Relaxed surfaces of In2Ni2O7 (Fd-3m)

Miller indices refer to the conventional cell with roughly a = 9.6 Å. A slab's termination, or an adsorbate's site, needn't be the most stable one. Unless it was free, the lattice is the bulk crystal's, which may come from another functional.

A (110) slab (16 In, 16 Ni and 56 O atoms), relaxed in r2SCAN+U:
88
Lattice="6.7854 0 0 0 9.596 0 0 0 27.9109" pbc="T T F"
O 0.097 1.221 7.291
O 3.296 1.221 7.291
In 5.089 2.039 7.343
O 4.438 8.473 7.517
O 5.74 8.473 7.517
Ni 1.696 1.839 7.559
O 1.696 8.892 8.623
O 5.089 3.609 8.663
O 1.696 5.951 8.741
Ni 3.46 0.007 8.835
Ni 6.718 0.007 8.835
O 1.696 3.177 8.756
O 5.089 6.245 8.932
O 5.089 0.78 9.118
In 3.414 4.91 9.144
In 6.764 4.91 9.144
O 0.347 1.228 10.238
O 3.046 1.228 10.238
O 3.682 8.383 10.195
O 6.496 8.383 10.195
In 1.696 7.398 10.264
Ni 1.696 2.427 10.547
In 5.089 2.473 10.608
Ni 5.089 7.172 10.575
O 0.276 3.62 10.883
O 3.116 3.62 10.883
O 3.652 6.087 10.994
O 6.526 6.087 10.994
In 0.004 0.007 12.221
In 3.389 0.007 12.221
O 5.089 8.017 12.243
O 1.696 8.381 12.16
O 5.089 1.227 12.266
O 1.696 1.657 12.25
O 5.089 4.059 12.287
Ni -0.001 4.81 12.32
Ni 3.393 4.81 12.32
O 1.696 5.539 12.322
O 0.282 3.593 13.685
O 3.11 3.593 13.685
O 3.7 5.992 13.697
O 6.478 5.992 13.697
In 1.696 7.173 13.877
Ni 5.089 7.214 13.95
Ni 1.696 2.416 13.961
In 5.089 2.375 14.034
O 0.308 1.194 14.214
O 3.085 1.194 14.214
O 3.675 8.391 14.225
O 6.503 8.391 14.225
Ni 0.001 0.012 15.591
Ni 3.392 0.012 15.591
O 5.089 0.741 15.589
O 1.696 6.025 15.645
O 1.696 8.857 15.623
O 1.696 3.219 15.667
In 3.396 4.805 15.69
In 6.782 4.805 15.69
O 5.089 6.455 15.661
O 5.089 3.583 15.751
O 0.259 1.289 16.917
O 3.134 1.289 16.917
O 3.669 8.418 17.028
O 6.509 8.418 17.028
Ni 1.696 2.374 17.336
In 1.696 7.271 17.303
Ni 5.089 7.225 17.364
In 5.089 2.6 17.647
O 0.29 3.585 17.716
O 3.103 3.585 17.716
O 3.74 6.026 17.673
O 6.438 6.026 17.673
In 0.021 0.112 18.767
In 3.371 0.112 18.767
O 1.696 5.578 18.793
O 1.696 1.447 18.979
Ni 0.067 4.805 19.075
Ni 3.325 4.805 19.075
O 5.089 1.153 19.17
O 5.089 7.975 19.155
O 1.696 8.407 19.248
O 5.089 4.094 19.288
O 1.045 3.674 20.394
O 2.348 3.674 20.394
Ni 5.089 6.637 20.352
O 3.489 6.019 20.62
O 6.689 6.019 20.62
In 1.696 6.837 20.568

A (110) slab (16 In, 16 Ni and 56 O atoms), relaxed in r2SCAN+U with the first 44 atoms held:
88
Lattice="6.7854 0 0 0 9.596 0 0 0 26.5162" pbc="T T F"
Ni 0 0 10.563
Ni 3.393 0 10.563
O 5.089 0.773 10.563
O 1.696 3.172 10.563
O 5.089 3.599 10.563
In 0 4.798 10.563
In 3.393 4.798 10.563
O 1.696 5.998 10.563
O 5.089 6.424 10.563
O 1.696 8.823 10.563
O 0.302 1.2 11.957
O 3.091 1.2 11.957
O 3.694 8.397 11.957
O 6.484 8.397 11.957
Ni 1.696 2.399 12.259
In 5.089 2.399 12.259
In 1.696 7.197 12.259
Ni 5.089 7.197 12.259
O 0.302 3.599 12.561
O 3.091 3.599 12.561
O 3.694 5.998 12.561
O 6.484 5.998 12.561
In 0 0 13.955
In 3.393 0 13.955
O 5.089 1.2 13.955
O 1.696 1.626 13.955
O 5.089 4.025 13.955
Ni 0 4.798 13.955
Ni 3.393 4.798 13.955
O 1.696 5.571 13.955
O 5.089 7.97 13.955
O 1.696 8.397 13.955
O 0.302 3.599 15.35
O 3.091 3.599 15.35
O 3.694 5.998 15.35
O 6.484 5.998 15.35
Ni 1.696 2.399 15.652
In 5.089 2.399 15.652
In 1.696 7.197 15.652
Ni 5.089 7.197 15.652
O 0.302 1.2 15.953
O 3.091 1.2 15.953
O 3.694 8.397 15.953
O 6.484 8.397 15.953
O 5.089 4.494 6.877
O 1.696 5.102 6.877
O 5.089 1.239 7.058
O 1.696 1.511 7.146
O 5.089 8.085 7.146
O 1.696 8.357 7.058
In 0 0 7.291
In 3.393 0 7.291
Ni 0 4.798 7.285
Ni 3.393 4.798 7.285
O 0.224 3.519 8.521
O 3.169 3.519 8.521
O 3.617 6.077 8.521
O 6.561 6.077 8.521
Ni 1.696 2.326 8.831
In 5.089 2.316 8.828
In 1.696 7.281 8.828
Ni 5.089 7.27 8.831
O 0.295 1.202 9.196
O 3.098 1.202 9.196
O 3.687 8.394 9.196
O 6.491 8.394 9.196
O 5.089 0.755 17.341
O 1.696 3.208 17.334
O 5.089 3.605 17.347
O 1.696 5.991 17.347
O 5.089 6.388 17.334
O 1.696 8.841 17.341
Ni 0 0 17.358
Ni 3.393 0 17.358
In 0 4.798 17.602
In 3.393 4.798 17.602
O 0.317 1.168 18.75
O 3.076 1.168 18.75
O 3.71 8.428 18.75
O 6.469 8.428 18.75
Ni 1.696 2.365 18.9
Ni 5.089 7.231 18.9
In 5.089 2.249 18.984
In 1.696 7.347 18.984
O 0.223 3.432 19.367
O 3.17 3.432 19.367
O 3.616 6.164 19.367
O 6.562 6.164 19.367

A (111) slab (16 In, 16 Ni and 56 O atoms), relaxed in r2SCAN+U with the first 38 atoms held:
88
Lattice="6.7854 0 0 0 11.7527 0 0 0 25.4206" pbc="T T F"
Ni 0 0 10.879
Ni 3.393 0 10.879
Ni 1.696 2.938 10.879
In 5.089 2.938 10.879
Ni 0 5.876 10.879
Ni 3.393 5.876 10.879
In 1.696 8.815 10.879
Ni 5.089 8.815 10.879
O 0.302 1.785 11.325
O 3.091 1.785 11.325
O 5.089 5.245 11.325
O 3.694 7.661 11.325
O 6.484 7.661 11.325
O 1.696 11.122 11.325
O 1.696 3.287 12.71
O 0.302 5.702 12.71
O 3.091 5.702 12.71
O 5.089 9.163 12.71
O 3.694 11.579 12.71
O 6.484 11.579 12.71
O 5.089 2.938 12.957
O 1.696 8.815 12.957
In 0 1.959 13.649
In 3.393 1.959 13.649
Ni 1.696 4.897 13.649
In 5.089 4.897 13.649
In 0 7.835 13.649
In 3.393 7.835 13.649
In 1.696 10.773 13.649
Ni 5.089 10.773 13.649
O 1.696 0.979 14.342
O 5.089 6.856 14.342
O 5.089 0.631 14.588
O 0.302 4.092 14.588
O 3.091 4.092 14.588
O 1.696 6.507 14.588
O 3.694 9.968 14.588
O 6.484 9.968 14.588
O 1.699 4.944 7.226
O 5.112 5.157 7.172
O 6.588 7.667 7.206
O 5.131 10.74 7.291
O 3.264 1.902 7.407
In 3.415 3.985 8.041
In 6.781 4.137 8.146
Ni 5.152 6.763 8.102
In 1.556 6.77 8.179
In 6.658 9.627 8.183
In 4.998 0.884 8.251
Ni 1.905 1.172 8.39
In 3.606 9.812 8.358
O 1.819 8.865 8.605
O 5.246 2.898 8.778
O 0.363 0.227 8.937
O 1.466 2.795 8.946
O 3.616 6.144 8.937
O 5.013 8.4 9.016
O 3.089 11.702 8.997
O 6.505 6.044 9.116
O 5.084 0.617 10.446
O 3.107 4.086 10.4
O 6.493 9.955 10.388
O 0.291 4.108 10.526
O 1.693 6.536 10.451
O 3.689 9.949 10.54
O 0.317 8.052 15.857
O 5.05 4.602 16.015
O 1.752 10.471 15.986
O 6.477 2.141 16.068
O 3.118 7.984 16.114
O 3.648 2.112 16.173
Ni 5.11 0.904 16.413
Ni 0.003 3.986 16.364
Ni 3.318 3.969 16.411
Ni 0.065 9.789 16.444
Ni 3.481 9.816 16.4
In 1.68 0.991 16.493
Ni 1.602 6.936 16.503
In 5.181 6.961 16.491
O 1.628 3.325 16.832
O 0.215 5.754 16.919
O 5.138 9.14 16.944
O 3.76 11.538 16.928
O 6.54 11.587 16.944
O 3.108 5.717 17.106
O 1.112 9.129 18.017
O 3.31 4.807 18.115
O 1.103 7.843 18.152

A (331) slab (20 In, 20 Ni and 70 O atoms), relaxed in r2SCAN+U with the first 42 atoms held:
110
Lattice="6.7854 0 0 3.3927 14.7885 0 0 0 25.3474" pbc="T T F"
O 5.089 11.649 10.827
Ni 1.696 3.503 11.004
In 5.089 3.503 11.004
Ni 3.393 10.897 11.004
Ni 6.785 10.897 11.004
O 8.482 10.145 11.181
O 3.091 2.404 11.573
O 7.087 2.404 11.573
O 5.089 7.81 11.732
O 1.696 7.394 11.83
O 3.694 0.069 12.123
O 6.484 0.069 12.123
In 3.393 6.227 12.105
In 6.785 6.227 12.105
O 3.091 12.384 12.086
O 7.087 12.384 12.086
In 5.089 13.621 12.105
Ni 8.482 13.621 12.105
O 5.089 5.059 12.38
O 1.696 4.644 12.478
O 3.694 10.049 12.637
O 6.484 10.049 12.637
O 5.089 2.309 13.028
Ni 3.393 1.557 13.206
Ni 6.785 1.557 13.206
Ni 5.089 8.951 13.206
In 8.482 8.951 13.206
O 1.696 0.804 13.383
O 3.694 7.853 13.774
O 6.484 7.853 13.774
O 8.482 13.258 13.933
O 5.089 12.843 14.031
O 3.091 3.044 14.288
O 7.087 3.044 14.288
Ni 1.696 4.281 14.306
In 5.089 4.281 14.306
O 3.091 5.518 14.325
O 7.087 5.518 14.325
In 3.393 11.675 14.306
In 6.785 11.675 14.306
O 8.482 10.508 14.582
O 5.089 10.092 14.679
O 8.505 11.702 7.313
O 5.086 11.106 7.384
O 3.187 1.75 7.632
O 7.056 1.766 7.604
O 3.147 4.149 7.65
O 4.481 6.765 7.589
In 5.11 2.954 7.73
O 7.153 4.132 7.725
Ni 1.754 2.905 7.825
O 8.454 8.956 7.817
In 3.26 10.294 7.847
In 6.933 10.358 7.835
O 4.686 8.005 8.005
O 7.022 13.851 8.187
O 9.955 13.86 8.186
O 1.72 6.208 8.664
In 5.084 12.818 8.719
Ni 3.439 5.529 8.839
Ni 8.494 12.85 8.812
Ni 6.882 5.435 8.9
O 5.137 4.747 9.028
O 3.108 11.789 9.436
O 7.08 11.807 9.446
O 1.697 2.369 9.538
In 3.434 0.696 9.626
In 6.775 0.707 9.609
O 5.105 1.966 9.618
In 8.449 8.152 9.777
O 6.438 9.407 9.828
O 6.501 6.945 9.902
Ni 5.052 8.126 9.905
O 3.687 9.401 9.878
O 3.671 6.919 10.012
O 5.097 14.423 10.16
O 8.491 14.019 10.266
O 3.087 4.567 10.417
O 7.09 4.597 10.472
O 6.495 0.641 14.784
O 3.698 0.716 14.83
O 8.463 7.772 15.272
Ni 6.78 6.991 15.438
Ni 3.371 7.06 15.398
Ni 8.47 14.443 15.426
In 5.134 14.478 15.401
O 5.066 6.312 15.507
O 3.177 13.363 16.028
O 7.009 13.36 16.022
O 1.61 3.807 16.165
In 6.765 2.137 16.321
O 5.222 3.555 16.288
Ni 5.105 9.62 16.413
In 3.432 2.31 16.524
O 3.691 8.502 16.5
O 6.459 8.427 16.562
In 8.469 9.659 16.555
O 3.684 10.815 16.558
O 6.527 10.793 16.569
O 5.082 0.867 16.905
O 1.71 1.156 16.893
O 7.049 5.957 17.109
O 3.062 6.402 17.128
Ni 1.877 5.077 17.371
In 4.954 5.329 17.397
Ni 3.429 12.324 17.494
Ni 6.777 12.316 17.505
O 8.496 11.723 17.775
O 5.101 12.704 17.915
O 3.277 4.11 18.027

A (211) slab (24 In, 24 Ni and 84 O atoms), relaxed in r2SCAN+U with the first 52 atoms held:
132
Lattice="6.7854 0 0 0 16.6208 0 0 0 26.4411" pbc="T T F"
In 1.696 2.77 11.088
Ni 5.089 2.77 11.088
O 5.089 9.003 11.088
Ni 1.696 11.081 11.088
In 5.089 11.081 11.088
O 5.089 13.158 11.088
O 1.696 0.446 11.436
O 1.696 12.912 11.436
O 3.694 1.831 11.893
O 6.484 1.831 11.893
O 3.694 5.986 11.893
O 6.484 5.986 11.893
Ni 0 0 12.067
Ni 3.393 0 12.067
In 0 8.31 12.067
In 3.393 8.31 12.067
O 0.302 10.634 12.241
O 3.091 10.634 12.241
O 0.302 14.79 12.241
O 3.091 14.79 12.241
O 5.089 3.709 12.698
O 5.089 16.175 12.698
O 1.696 3.463 13.046
In 1.696 5.54 13.046
Ni 5.089 5.54 13.046
O 1.696 7.618 13.046
Ni 1.696 13.851 13.046
In 5.089 13.851 13.046
O 5.089 7.372 13.395
O 5.089 11.527 13.395
O 0.302 0.446 13.852
O 3.091 0.446 13.852
O 0.302 12.912 13.852
O 3.091 12.912 13.852
In 0 2.77 14.026
In 3.393 2.77 14.026
Ni 0 11.081 14.026
Ni 3.393 11.081 14.026
O 3.694 5.094 14.2
O 6.484 5.094 14.2
O 3.694 9.249 14.2
O 6.484 9.249 14.2
O 1.696 10.634 14.657
O 1.696 14.79 14.657
Ni 1.696 0 15.005
In 5.089 0 15.005
O 5.089 2.078 15.005
In 1.696 8.31 15.005
Ni 5.089 8.31 15.005
O 5.089 14.543 15.005
O 1.696 1.831 15.354
O 1.696 5.986 15.354
O 5.089 3.387 7.143
O 4.446 12.09 7.156
O 5.732 12.09 7.156
O 1.696 11.292 7.629
O 3.621 0.4 8.007
O 6.557 0.4 8.007
In 3.599 2.571 8.208
In 6.579 2.571 8.208
Ni 0.039 10.834 8.221
Ni 3.354 10.834 8.221
O 0.352 9.072 8.294
O 3.041 9.072 8.294
O 1.021 5.141 8.424
O 2.372 5.141 8.424
O 5.089 10.319 8.781
O 5.089 14.694 8.839
O 1.696 2.2 8.97
O 1.696 14.493 9.023
In 1.696 16.584 8.982
In 5.089 8.133 9.115
Ni 1.696 8.291 9.189
Ni 5.089 16.552 9.177
O 5.089 5.952 9.405
O 5.089 1.754 9.58
O 0.273 11.552 9.892
O 3.12 11.552 9.892
O 0.305 7.341 9.955
O 3.087 7.341 9.955
In 3.399 13.973 10.046
In 6.779 13.973 10.046
Ni 0.046 5.528 10.128
Ni 3.347 5.528 10.128
O 3.677 3.701 10.244
O 6.502 3.701 10.244
O 3.673 16.179 10.313
O 6.505 16.179 10.313
O 1.696 9.249 10.758
O 1.696 5.1 10.853
O 3.704 7.372 15.781
O 6.474 7.372 15.781
O 3.672 11.549 15.818
O 6.506 11.549 15.818
Ni 3.409 5.551 15.941
Ni 6.769 5.551 15.941
In 0.048 13.768 15.853
In 3.345 13.768 15.853
O 0.323 3.753 16.115
O 3.07 3.753 16.115
O 0.318 16.083 16.265
O 3.075 16.083 16.265
O 5.089 5.022 16.514
O 5.089 9.241 16.646
O 1.696 9.024 16.911
In 5.089 2.793 16.979
Ni 1.696 2.923 17.005
In 1.696 11.101 16.976
Ni 5.089 11.069 16.99
O 1.696 13.302 17.201
O 5.089 0.57 17.334
O 5.089 12.935 17.306
O 0.214 2.065 17.806
O 3.178 2.065 17.806
O 0.151 6.031 17.771
O 3.241 6.031 17.771
Ni 0.015 0.297 17.964
Ni 3.377 0.297 17.964
In 3.404 8.526 18.068
In 6.774 8.526 18.068
O 3.597 10.689 18.157
O 6.581 10.689 18.157
O 1.696 4.037 18.505
Ni 5.089 14.256 18.456
Ni 1.696 5.768 18.569
In 5.089 5.826 18.573
O 1.696 0.15 18.681
In 1.696 14.709 18.745
O 3.713 15.294 18.913
O 6.465 15.294 18.913
O 1.696 7.563 19.107
O 5.089 7.779 19.131
